Relaxed structures: amorphous Ge32As25Te43

A learned potential made each cell by melting and quenching, and DFT then relaxed it at 0 K.

A cell of the glass, with its volume free (As24Ge31Te42), relaxed in r2SCAN+rVV10:
97
Lattice="14.2911 0 0 0 14.2911 0 0 0 14.2911" pbc="T T T"
Te 4.117 8.415 0.232
As 7.047 6.398 0.329
As 13.134 10.858 0.376
Ge 13.741 1.75 0.519
Ge 6.28 2.45 0.466
Ge 8.659 3.55 0.461
Te 9.444 11.437 0.528
Te 1.794 5.243 0.829
As 11.144 9.48 1.074
Te 2.537 11.395 1.141
As 1.068 14.255 1.14
Ge 4.968 12.721 1.178
Te 7.67 0.212 1.33
Ge 1.81 7.808 1.357
Ge 10.133 1.745 1.536
Ge 2.863 1.71 1.761
Te 12.499 3.722 1.838
As 7.714 4.947 2.282
Te 5.419 3.722 2.633
Te 6.287 10.735 2.565
Te 12.773 7.171 3.058
As 10.743 10.395 3.395
Te 4.082 14.142 3.358
Te 11.812 14.12 3.424
Ge 0.172 14.212 3.438
Te 8.976 8.464 3.647
Ge 2.485 10.599 3.606
Ge 6.643 0.852 3.812
As 1.782 8.216 3.805
Ge 10.403 6.174 3.948
As 4.226 7.722 4.103
Te 9.373 2.661 4.212
As 12.876 9.444 4.293
Ge 12.945 3.571 4.556
As 4.741 10.138 4.583
Te 0.904 2.126 4.683
Te 7.509 12.694 4.774
Te 0.801 12.127 4.907
As 11.48 1.612 5.318
Te 7.122 5.853 5.466
Ge 7.711 3.367 6.283
As 7.83 9.496 6.339
Te 4.644 2.567 6.438
As 4.419 12.961 6.409
Ge 3.786 7.272 6.538
Te 1.772 5.549 6.602
Te 11.053 6.574 6.564
Ge 11.82 9.015 6.606
Te 9.995 10.79 7.122
Te 8.234 14.242 7.11
Te 2.511 9.527 7.363
Ge 8.14 7.221 7.528
Ge 5.74 0.407 7.571
Te 2.253 13.829 7.687
Ge 2.753 3.57 8.03
Te 12.647 13.389 8.013
Ge 4.478 11.174 8.109
As 0.77 2.064 8.181
Te 9.423 4.22 8.167
As 5.522 7.107 8.337
Ge 0.177 11.389 8.494
Te 13.338 4.055 8.74
Te 6.83 10.481 8.763
Te 13.268 8.866 8.928
As 5.831 4.787 9.17
As 9.589 1.919 9.316
Ge 3.552 12.933 9.792
Ge 4.204 8.472 10.052
Te 5.25 0.655 10.168
As 11.871 2.386 10.153
As 3.731 4.065 10.24
As 12.712 0.112 10.428
Ge 0.655 1.199 10.62
Te 2.557 6.335 10.927
Te 9.174 13.154 10.919
Ge 0.202 11.448 11.046
Te 9.363 8.773 11.12
Ge 6.735 5.657 11.284
Ge 11.951 9.123 11.368
As 9.182 5.312 11.451
Te 8.735 2.654 11.732
Te 6.229 8.149 11.784
Te 1.883 13.421 11.893
Te 1.799 9.647 12.058
Ge 6.949 13.987 12.276
Ge 8.612 11.072 12.372
As 12.384 11.382 12.368
Te 0.318 3.055 12.543
Ge 11.688 3.17 12.606
Te 6.018 11.446 12.596
Te 12.882 7.178 12.858
As 5.72 4.718 13.322
Ge 3.635 6.078 13.442
Te 4.097 1.431 13.611
Te 11.613 0.622 13.669
As 9.354 5.761 13.871
Ge 0.187 8.889 14.044

A cell of the glass, with its volume free (As26Ge33Te44), relaxed in r2SCAN+rVV10:
103
Lattice="14.8046 0 0 0 14.8046 0 0 0 14.8046" pbc="T T T"
Te 5.944 5.982 0.04
Te 14.231 8.734 0.03
Te 7.705 12.6 0.121
Te 4.918 9.464 0.345
Te 9.599 8.638 0.576
As 0.533 2.054 0.818
Ge 1.109 10.566 0.827
As 2.769 8.895 1.748
Ge 6.142 11.332 1.754
Te 12.299 5.672 1.878
Te 13.233 1.044 1.98
Ge 13.262 8.058 2.347
Ge 12.391 11.549 2.256
Te 9.342 2.894 2.433
As 5.129 3.515 2.41
As 0.049 12.079 2.476
As 3.134 4.974 2.59
As 4.077 12.327 2.719
Ge 1.395 3.238 2.782
Te 8.761 5.514 2.927
As 11.392 9.454 3.179
Te 7.433 9.632 3.257
Te 11.059 13.433 3.52
As 3.383 10.176 3.747
Te 2.128 0.897 3.757
Ge 6.439 4.985 3.992
Ge 4.409 1.986 4.202
Te 0.284 8.018 4.231
Ge 0.981 10.585 4.173
Ge 13.132 2.115 4.367
Te 5.112 7.186 4.436
Te 14.541 4.285 4.499
Ge 10.732 2.691 4.654
Te 6.243 0.293 4.797
As 3.079 5.629 4.992
Ge 4.79 12.963 4.963
Ge 8.289 10.777 5.441
As 12.265 10.041 5.478
Ge 10.56 11.808 5.481
Te 10.514 5.007 5.76
Ge 4.167 3.631 5.988
Te 9.646 0.892 6.2
As 8.607 8.535 6.339
Te 13.673 0.526 6.375
Te 6.699 4.032 6.431
Ge 2.8 13.209 6.44
Te 0.817 11.504 6.58
Ge 6.312 11.721 6.553
Ge 1.433 0.488 6.979
As 10.981 8.634 7.091
As 5.245 9.726 7.524
As 12.022 3.876 7.635
Ge 1.28 5.143 7.693
Te 10.98 12.832 7.836
Te 2.715 2.689 7.971
Ge 1.459 8.015 8.308
Te 7.221 13.404 8.32
Ge 10.658 1.927 8.374
Te 3.61 6.379 8.361
As 7.24 8.49 8.441
As 5.139 0.211 8.603
Ge 10.828 10.438 8.808
Ge 3.517 13.205 8.772
Ge 12.747 7.322 9.102
Te 10.724 5.388 9.33
Ge 4.245 10.933 9.475
Te 1.141 14.107 9.45
Te 8.369 2.343 9.65
Te 0.338 6.217 10.131
Te 1.928 9.944 10.122
Te 8.591 10.026 10.138
Te 12.24 0.845 10.216
As 13.801 2.979 10.208
Te 12.728 10.455 10.634
As 6.512 4.955 10.939
Te 5.647 0.623 11.173
Te 5.321 7.316 11.202
As 11.472 8.208 11.184
As 2.33 2.103 11.394
Ge 12.07 4.317 11.364
Te 5.43 11.083 11.77
As 8.542 6.096 11.905
Ge 9.153 1.735 12.084
Te 9.732 13.977 12.14
Ge 0.045 2.2 12.33
As 3.284 14.785 12.258
Te 12.945 6.547 12.658
Ge 3.274 9.734 12.762
Te 13.916 14.66 13.04
As 10.912 3.106 13.138
Ge 5.803 4.038 13.119
As 7.105 7.685 13.156
Ge 3.482 3.175 13.275
Ge 9.422 10.827 13.703
Te 1.931 11.937 13.659
Te 7.212 1.921 13.876
As 9.269 4.789 13.918
Te 1.993 5.155 14.044
As 14.524 3.86 14.141
Ge 11.364 14.54 14.249
Ge 10.971 6.519 14.54
Te 11.929 11.829 14.454
Te 3.741 0.953 14.683

A cell of the glass, with its volume free (As24Ge31Te42), relaxed in r2SCAN+rVV10:
97
Lattice="14.2731 0 0 0 14.2731 0 0 0 14.2731" pbc="T T T"
As 14.161 2.789 0.062
Te 8.793 11.253 0.166
As 2.618 14.031 0.311
Te 13.674 6.886 0.352
Ge 9.929 5.721 0.504
As 11.196 7.817 0.788
Ge 6.431 12.247 0.833
Te 8.489 1.409 0.932
As 4.972 10.271 0.995
Te 3.085 7.428 1.096
Te 5.665 4.28 1.303
As 1.337 4.357 1.259
Te 0.35 14.073 1.581
As 4.157 0.933 1.85
Ge 13.741 11.564 1.961
Ge 3.382 3.234 2.193
Ge 5.168 6.624 2.417
As 9.335 4.399 2.475
As 3.376 11.41 2.495
Te 6.567 8.867 2.599
Ge 10.279 10.719 2.556
Te 11.891 3.929 2.934
As 0.06 9.281 3.017
As 11.357 8.242 3.145
Te 11.785 12.826 3.242
Ge 6.78 13.031 3.184
Ge 7.381 1.209 3.464
As 2.522 9.376 3.603
Te 8.614 6.453 3.967
Ge 3.501 14.264 4.079
Ge 12.389 6.199 4.16
Te 0.774 5.879 4.34
Te 8.309 11.201 4.366
As 4.79 12.201 4.388
Ge 3.404 3.689 4.674
Ge 7.029 4.428 4.717
Te 9.794 1.154 4.82
Te 4.736 5.97 5.038
Ge 1.247 13.598 5.058
Te 0.066 1.775 5.198
As 13.767 9.61 5.34
Te 5.135 1.656 5.464
As 1.821 10.231 5.823
Ge 10.101 12.781 5.988
As 11.249 6.247 6.381
Ge 1.937 2.899 6.551
Ge 9.678 2.761 6.934
Ge 0.826 6.552 6.851
Te 6.715 8.391 6.966
As 11.877 3.98 7.104
Te 10.566 9.905 7.223
Te 12.72 13.593 7.204
Te 7.814 4.645 7.356
Te 2.685 8.244 7.377
Te 2.547 13.213 7.467
Ge 3.487 1.293 7.612
As 12.981 7.483 7.623
Ge 8.1 10.443 8.135
Te 8.347 13.411 8.11
Ge 5.167 4.367 8.247
Te 1.548 4.581 8.459
Ge 12.244 11.406 8.613
As 9.335 1.421 8.983
Ge 11.591 0.562 9.293
Te 5.251 1.955 9.448
Ge 5.816 8.365 9.409
Te 0.165 10.245 9.373
As 11.284 4.472 9.457
As 13.039 6.185 9.818
As 9.294 6.844 9.799
Te 4.253 10.4 10.198
Te 13.021 2.495 10.305
Te 5.456 5.958 10.551
Te 8.049 9.138 10.62
Te 11.018 12.524 10.718
Ge 1.907 11.835 10.81
Te 1.047 0.338 10.884
Te 11.363 7.814 11.076
Ge 7.958 5.496 11.529
Te 1.934 6.95 11.631
Te 7.533 13.556 11.558
Te 7.682 2.852 11.678
Te 3.524 3.298 12.166
Ge 14.144 8.732 12.495
As 13.041 12.732 12.476
Ge 3.836 8.865 12.556
As 13.459 4.79 12.877
Te 10.903 4.116 12.975
Ge 1.738 1.6 13.103
As 5.536 13.667 13.199
Te 1.772 10.522 13.343
Te 11.629 0.398 13.553
Ge 9.225 13.728 13.611
Ge 2.715 5.36 13.671
Te 7.764 6.858 13.766
Ge 6.043 1.874 13.858
Te 12.321 10.699 14.066

A cell of the glass, with its volume free (As26Ge33Te44), relaxed in r2SCAN+rVV10:
103
Lattice="14.7366 0 0 0 14.7366 0 0 0 14.7366" pbc="T T T"
Ge 14.667 12.768 0.158
Te 7.728 5.301 0.318
Te 13.916 7.503 0.309
Te 14.702 0.552 0.616
Te 5.039 2.354 0.606
Ge 7.567 12.091 0.654
Ge 7.875 9.669 0.773
As 3.84 0.03 0.941
Ge 1.738 7.436 0.888
Te 9.057 1.13 0.956
Te 2.111 11.525 0.952
Te 2.348 5.016 1.669
Te 5.838 8.386 1.691
Te 12.967 3.582 1.75
Te 13.049 11.486 1.751
Ge 8.789 3.605 1.946
Te 10.131 9.4 1.98
Ge 13.697 5.993 2.444
Ge 10.655 12.602 2.467
Te 11.706 0.568 2.816
Te 6.91 13.309 2.844
Ge 2.732 0.058 3.227
Ge 10.869 4.017 3.268
Te 1.857 8.431 3.35
As 1.91 12.424 3.482
Te 11.454 6.555 3.722
As 5.204 9.996 3.688
As 1.078 5.957 3.787
Ge 14.218 12.713 3.849
Te 0.982 1.964 4.042
As 7.397 3.577 4.079
As 7.394 11.095 4.183
Te 4.824 3.769 4.32
As 8.162 7.311 4.433
Ge 13.678 0.307 4.502
As 8.432 1.537 4.93
Te 4.627 14.61 5.024
Ge 5.998 8.209 5.164
As 10.585 2.786 5.462
As 13.017 11.371 5.486
Ge 7.853 5.312 5.809
As 4.187 6.734 5.982
Te 2.521 12.113 6.335
Te 9.488 8.485 6.399
Ge 4.528 2.119 6.488
Ge 11.518 6.563 6.599
Te 6.686 11.97 6.566
Ge 1.567 2.842 6.72
Te 0.02 8.198 6.793
Ge 0.266 10.8 6.834
As 13.24 0.671 6.909
Te 13.938 4.339 6.934
As 9.87 4.589 6.953
As 5.743 5.163 7.132
Te 7.127 1.64 7.214
Ge 6.194 9.505 7.208
Ge 12.766 13.021 7.341
As 0.885 0.544 7.534
Te 3.675 8.678 7.723
Te 10.317 12.929 8.267
As 14.425 12.026 8.921
Te 3.226 12.386 9.103
Ge 13.855 8.259 9.222
Ge 7.142 8.923 9.344
Te 9.67 2.324 9.381
Te 6.686 6.306 9.411
Ge 13.346 4.465 9.466
Te 2.878 4.358 9.553
Te 11.857 6.632 9.667
Te 9.638 9.413 9.745
As 0.61 1.166 9.894
As 12.884 10.432 9.917
Te 6.986 14.014 10.051
Ge 4.017 6.919 10.278
As 2.686 14.691 10.448
Ge 0.647 5.109 10.738
As 10.88 13.183 10.8
Ge 13.371 14.406 10.77
Ge 11.687 3.102 10.854
Ge 9.195 0.323 11.027
Te 0.891 7.716 11.031
Te 5.486 9.946 11.06
Te 6.277 3.604 11.457
Ge 7.212 11.897 11.667
Ge 9.705 11.035 11.877
As 13.929 10.306 12.173
Ge 3.194 3.611 12.405
As 14.548 12.758 12.413
As 2.25 13.313 12.439
Te 12.507 1.39 12.607
Te 10.715 4.876 12.58
Ge 5.625 1.274 12.86
Ge 8.397 3.817 12.985
Te 4.664 5.953 12.999
As 8.193 1.387 13.242
Te 0.673 4.229 13.152
Te 8.462 8.698 13.172
As 11.824 10.612 13.426
Te 3.134 8.313 13.66
Te 5.745 12.754 13.712
As 2.187 0.679 13.914
Ge 11.003 8.316 14.299
Te 9.904 12.988 14.611

A cell of the glass, with its volume free (As24Ge31Te42), relaxed in r2SCAN+rVV10:
97
Lattice="14.4028 0 0 0 14.4028 0 0 0 14.4028" pbc="T T T"
Te 10.594 12.989 0.043
Te 10.763 2.502 0.101
Ge 0.871 6.21 0.257
Te 0.092 3.727 0.428
Ge 8.921 6.121 0.547
Te 13.763 0.103 0.567
Te 6.86 4.34 0.656
Te 13.583 8.185 0.986
Ge 12.863 12.002 1.048
Te 2.12 0.218 1.094
Ge 2.707 3.126 1.106
Te 3.293 6.106 1.353
Ge 7.575 0.202 1.587
Ge 10.366 4.53 1.737
Te 5.566 8.673 2.011
Te 5.754 12.668 2.122
Te 9.438 8.129 2.18
Ge 10.132 0.017 2.268
As 7.41 10.548 2.536
Te 5.777 1.974 2.613
Te 1.974 10.764 2.627
As 12.472 5.343 2.702
Ge 14.147 9.486 3.344
As 12.851 11.839 3.578
Ge 1.846 0.792 3.673
As 9.484 3.369 3.723
As 11.466 7.396 3.726
Ge 3.364 8.726 3.712
Te 10.271 11.978 3.712
Te 2.558 3.257 3.866
Ge 5.459 14.343 4.202
Te 13.705 0.523 4.284
As 11.737 3.957 4.691
As 8.502 5.431 4.725
Te 0.322 7.178 4.669
Ge 7.039 10.478 5.018
Te 3.243 13.799 5.384
Te 7.691 0.219 5.506
Te 4.59 5.805 5.58
As 10.712 6.043 5.684
Te 4.68 9.913 5.813
Te 9.023 8.938 5.929
As 5.692 3.388 5.97
Ge 7.884 12.236 6.539
Te 0.72 3.902 6.568
Te 0.313 11.433 6.722
Ge 13.824 13.827 6.711
As 7.871 4.225 6.789
As 10.294 11.547 6.81
Te 11.14 14.269 6.891
As 1.288 7.906 7
Ge 2.53 5.748 7.197
As 6.916 6.306 7.752
Ge 5.259 3.042 8.371
Ge 8.701 9.181 8.549
Te 2.902 12.987 8.517
As 6.561 12.083 8.648
As 0.128 0.751 8.72
As 3.057 2.048 8.672
Te 11.348 3.795 8.65
Ge 13.867 4.661 8.75
Te 13.85 7.311 8.784
Ge 12.107 1.267 8.965
Te 9.228 6.725 9.184
As 6.4 9.622 9.168
As 10.223 10.981 9.293
Te 6.45 0.93 9.364
As 3.395 5.938 9.5
As 5.727 5.136 9.602
As 13.828 11.099 9.565
As 3.998 0.335 10.229
As 8.486 12.474 10.193
Ge 1.758 11.513 10.315
Ge 2.629 3.732 10.381
Ge 13.801 13.463 10.418
Te 3.155 9.4 10.548
Ge 11.289 8.618 10.965
Te 0.114 3.612 11.086
Te 8.709 3.553 11.143
Te 11.564 0.168 11.272
Ge 7.414 10.53 11.289
Ge 11.364 3.694 11.65
Te 12.87 10.474 12.15
Te 1.248 13.114 12.326
Ge 8.889 6.512 12.406
As 1.512 6.758 12.364
Te 5.794 7.264 12.419
Te 4.115 3.292 12.498
Te 11.673 6.323 12.55
Te 9.251 9.304 12.736
Ge 2.199 9.053 12.972
Ge 3.702 5.834 13.118
Te 5.72 11.432 13.072
Te 7.178 0.407 13.373
Ge 8.289 2.719 13.559
Ge 4.628 9.165 13.858
Ge 0.367 10.521 14.218

A cell of the glass, with its volume free (As26Ge33Te44), relaxed in r2SCAN+rVV10:
103
Lattice="14.7168 0 0 0 14.7168 0 0 0 14.7168" pbc="T T T"
Te 8.153 9.637 0.194
Te 8.093 13.361 0.215
Ge 5.404 1.476 0.728
Ge 9.429 0.736 0.984
Ge 2.657 10.954 1.025
As 11.679 14.541 1.28
Ge 12.719 2.014 1.6
As 9.472 6.686 1.747
Ge 11.458 5.213 1.843
Te 4.113 8.938 1.858
Te 5.437 3.768 2.011
Ge 6.501 14.371 2.035
Ge 0.258 2.947 2.126
Ge 1.912 1.07 2.255
Te 11.691 9.606 2.268
As 13.432 6.483 2.482
Te 0.069 13.866 2.519
Ge 1.906 12.084 3.05
As 5.861 12.283 3.177
Te 8.281 1.138 3.286
Te 2.078 5.877 3.252
Te 11.166 3.091 3.432
Ge 13.107 11.6 3.371
As 14.527 4.72 3.849
Ge 8.946 5.227 3.804
As 9.267 11.57 3.907
Te 0.532 10.129 4.08
Te 3.639 1.025 4.209
As 12.428 8.017 4.203
Ge 3.812 13.113 4.254
Te 8.222 9.221 4.408
Ge 10.069 7.34 4.727
Te 6.647 6.213 4.848
As 7.381 12.819 5.065
Ge 11.355 11.853 5.26
Ge 2.821 5.708 5.732
Te 10.915 14.543 5.728
Te 3.768 8.114 6.035
As 14.076 2.385 6.067
Te 4.594 3.843 6.206
Te 0.093 13.124 6.21
As 6.278 11.13 6.583
Te 3.892 12.295 6.721
Ge 13.234 0.3 6.959
Te 12.102 3.799 6.971
Ge 7.594 6.091 7.308
Te 11.894 10.328 7.336
As 1 5.622 7.38
Te 10.08 7.035 7.381
Te 6.774 0.461 7.698
Ge 0.892 3.196 7.83
As 3.194 2.307 7.858
Te 8.291 3.632 7.875
Ge 9.634 0.465 8.164
Ge 9.419 9.632 8.191
Ge 6.82 12.629 8.466
Ge 3.982 7.623 8.559
Te 0.844 9.653 8.716
As 14.324 12.514 8.743
Te 9.353 12.686 9.216
As 2.44 5.872 9.347
As 12.641 14.452 9.256
As 4.117 4.014 9.363
Te 13.199 6.842 9.441
Te 6.466 7.269 9.355
As 12.207 3.002 9.503
As 3.335 9.738 9.582
Te 1.751 13.843 9.654
As 14.634 3.175 10.142
Ge 6.845 0.869 10.399
Ge 14.552 0.703 10.451
Te 7.585 3.416 10.549
Te 11.342 5.199 10.649
Ge 12.087 11.302 10.7
Te 5.674 12.156 10.732
Te 10.332 9.15 10.849
Ge 14.413 10.218 11.084
Te 4.336 0.55 11.243
Ge 14.15 7.873 11.627
Ge 8.046 13.501 11.593
Te 3.362 3.126 11.744
Ge 2.882 8.978 11.906
Te 10.404 0.978 12.059
As 1.627 11.07 12.405
As 1.517 7.008 12.49
Ge 8.909 10.913 12.534
As 5.183 8.253 12.597
Te 14.409 14.589 12.969
As 6.753 2.264 13.417
Te 11.503 11.515 13.439
Ge 11.913 14.16 13.569
Te 12.784 7.651 13.816
As 9.213 2.47 13.925
Te 8.71 5.794 14.138
Te 4.5 6.236 14.151
Te 4.499 12.142 14.289
Te 12.34 3.871 14.354
Te 0.408 4.145 14.501
Ge 6.453 4.532 14.458
Ge 5.596 9.747 14.537
As 0.569 10.438 14.519
Te 2.987 0.948 14.599
As 0.609 7.939 14.663
